Monoclinic AgAu2TeSe3I from first principles

AgAu2TeSe3I was built from Ag3TeSe3Br (R3m; itself a constructed crystal) by replacing 66.7% of the Ag by Au in an ordered pattern, then replacing Br by I.

The geometry is from r2SCAN (our DFT code, 500 eV cutoff) under symmetry constraints. Single-point runs followed with the hybrid TPSSh (VASP). Values from PBEsol (our DFT code) follow a separate relaxation.

Computing times, on virtual CPUs of a shared AMD EPYC server
Method | k-points | One run
r2SCAN (our DFT code) | 4×4×5 | 2.3 min on 1 CPU
r2SCAN (VASP) | 4×4×5 | not given
PBEsol (our DFT code) | 4×4×5 | 75 s on 1 CPU
r2SCAN+D3(BJ) (GPAW) | 4×4×5 | not given
TPSSh (VASP) | 2×2×3 | not given
One run is the wall time to compute the 8-atom cell from scratch, at fixed geometry with those k-points, plus any analysis of its bands, orbitals and charges, which differs between methods.

The TPSSh k-mesh misses a band edge, which was reached by a step of 0.08 eV along the r2SCAN bands. Spin-orbit coupling is left out of the properties listed below, though the crystal holds I and Te. The formation energy's elemental references include the I2 molecule. TPSSh is a global hybrid on the meta-GGA TPSS.

The crystal is monoclinic (Cm). Its primitive cell in POSCAR format:
AgAu2TeSe3I
1.0
4.2251 2.6188 4.2209
-4.2251 2.6188 4.2209
0 -4.2997 3.6459
Se I Au Ag Te
3 1 2 1 1
Direct
0.9191 0.4621 0.9014
0.9105 0.9105 0.436
0.4621 0.9191 0.9014
0.3079 0.3079 0.3021
0.2038 0.7416 0.1648
0.7416 0.2038 0.1648
0.0726 0.0726 0.7792
0.6524 0.6524 0.6206

At 0 K, PBEsol finds a vibration that is very soft or unstable.

Property | Method and value
Band gap (eV) | r2SCAN gives 0.92, TPSSh gives 1.33, PBEsol gives 0.40
Formation energy (eV/atom) | r2SCAN gives −0.047, PBEsol gives 0.003
Volume per atom (Å³) | r2SCAN gives 29.25, PBEsol gives 26.91
Harmonic-mean electron mass (m_e) | PBEsol gives 0.155

In r2SCAN the valence edge is mainly Se p and Au d. Local-orbital LDA in the program SIESTA has no result, as its relaxation didn't settle in 14 steps. The hybrid HSE06 in our DFT code has no result, as it relaxes the crystal to another structure.